Relaxed point defects in Be2Sn2AsP3 (C2)

Each is one defect in a periodic cell, named by the atoms that it adds and removes. Nearby atoms may have rearranged, and its site needn't be the most stable one. Unless it was free, the lattice is the bulk crystal's, which may come from another functional.

Be in place of one Sn atom (As6Be13P18Sn11, charge -2), relaxed in r2SCAN:
48
Lattice="-3.7053 8.189 -4.8905 3.7053 8.189 4.8905 4.8292 0 -9.7912" pbc="T T T"
Be 1.758 8.244 -12.74
P 2.503 4.116 -11.217
P 2.279 9.743 -11.208
As 4.816 1.094 -9.788
As 4.794 6.566 -9.763
As 4.827 12.018 -9.789
Sn 2.925 8.334 -9.249
Sn 2.896 13.652 -9.157
Sn 3.015 2.843 -9.057
P 1.082 6.848 -8.315
Be -0.641 8.22 -7.975
Be 5.399 5.425 -7.851
Be 5.492 10.917 -7.895
P 3.626 9.874 -7.362
P 3.612 15.31 -7.364
P 3.69 4.261 -7.123
Be 1.754 10.951 -6.881
Be 1.844 5.406 -6.802
P 0.078 4.133 -6.363
P 6.199 6.85 -6.362
P 0.071 9.59 -6.378
Be 4.293 2.812 -5.534
Sn 4.275 8.268 -5.532
Sn 4.274 13.727 -5.523
As 2.657 1.247 -4.98
As 2.424 6.552 -4.898
As 2.405 12.007 -4.931
Sn 0.677 2.754 -4.312
Sn 0.565 8.263 -4.278
Sn 0.562 13.723 -4.277
P 4.685 3.977 -3.651
P -1.371 6.877 -3.412
P 4.761 9.59 -3.428
Be 3.111 5.398 -3.03
Be 3.037 10.92 -3.007
P 1.213 4.416 -2.465
P 1.229 15.347 -2.465
P 1.176 9.872 -2.434
Be -0.63 5.463 -1.885
Be -0.717 10.886 -1.874
Be 5.519 8.229 -1.839
P 3.798 6.857 -1.487
Sn 1.843 2.801 -0.633
Sn 1.85 8.237 -0.624
Sn 1.855 13.726 -0.621
P 2.387 9.596 1.441
P 2.332 4.136 1.462
Be 3.074 8.185 2.987

Be in place of one Sn atom (As6Be13P18Sn11), loosely relaxed in r2SCAN:
48
Lattice="-3.7053 8.189 -4.8905 3.7053 8.189 4.8905 4.8292 0 -9.7912" pbc="T T T"
Be 1.768 8.228 -12.794
P 2.32 9.706 -11.264
P 2.48 4.126 -11.219
As 4.822 1.093 -9.799
As 4.78 6.592 -9.77
Sn 2.925 8.344 -9.241
Sn 2.867 13.569 -9.241
Sn 3.028 2.84 -9.094
P 1.082 6.862 -8.313
Be 5.402 5.455 -7.893
Be -0.562 8.25 -7.87
Be 5.51 10.92 -7.895
P 3.639 9.889 -7.372
P 3.581 15.258 -7.391
P 3.684 4.31 -7.189
Be 1.828 5.419 -6.801
Be 1.762 10.894 -6.833
P 0.073 4.132 -6.367
P 6.179 6.845 -6.372
P 0.102 9.575 -6.256
Be 4.414 2.846 -5.805
Sn 4.251 8.262 -5.554
Sn 4.256 13.718 -5.503
As 2.423 6.539 -4.891
As 2.404 11.997 -4.917
As 2.947 1.661 -4.6
Sn 0.635 2.856 -4.257
Sn 0.575 13.707 -4.256
Sn 0.564 8.223 -4.201
P 4.526 3.819 -3.588
P -1.391 6.853 -3.398
P 4.757 9.608 -3.447
Be 3.031 5.364 -3.036
Be 3.023 10.908 -2.995
P 1.245 15.379 -2.482
P 1.162 4.455 -2.392
P 1.192 9.866 -2.415
Be 5.395 7.998 -2.2
Be -0.696 10.881 -1.897
Be -0.68 5.478 -1.848
P 3.761 6.814 -1.469
Sn 1.852 2.812 -0.599
Sn 1.839 8.247 -0.612
Sn 1.858 13.75 -0.629
As 0.006 11.991 -0.02
P 2.332 4.15 1.479
P 2.412 9.578 1.452
Be 3.098 8.185 3.003
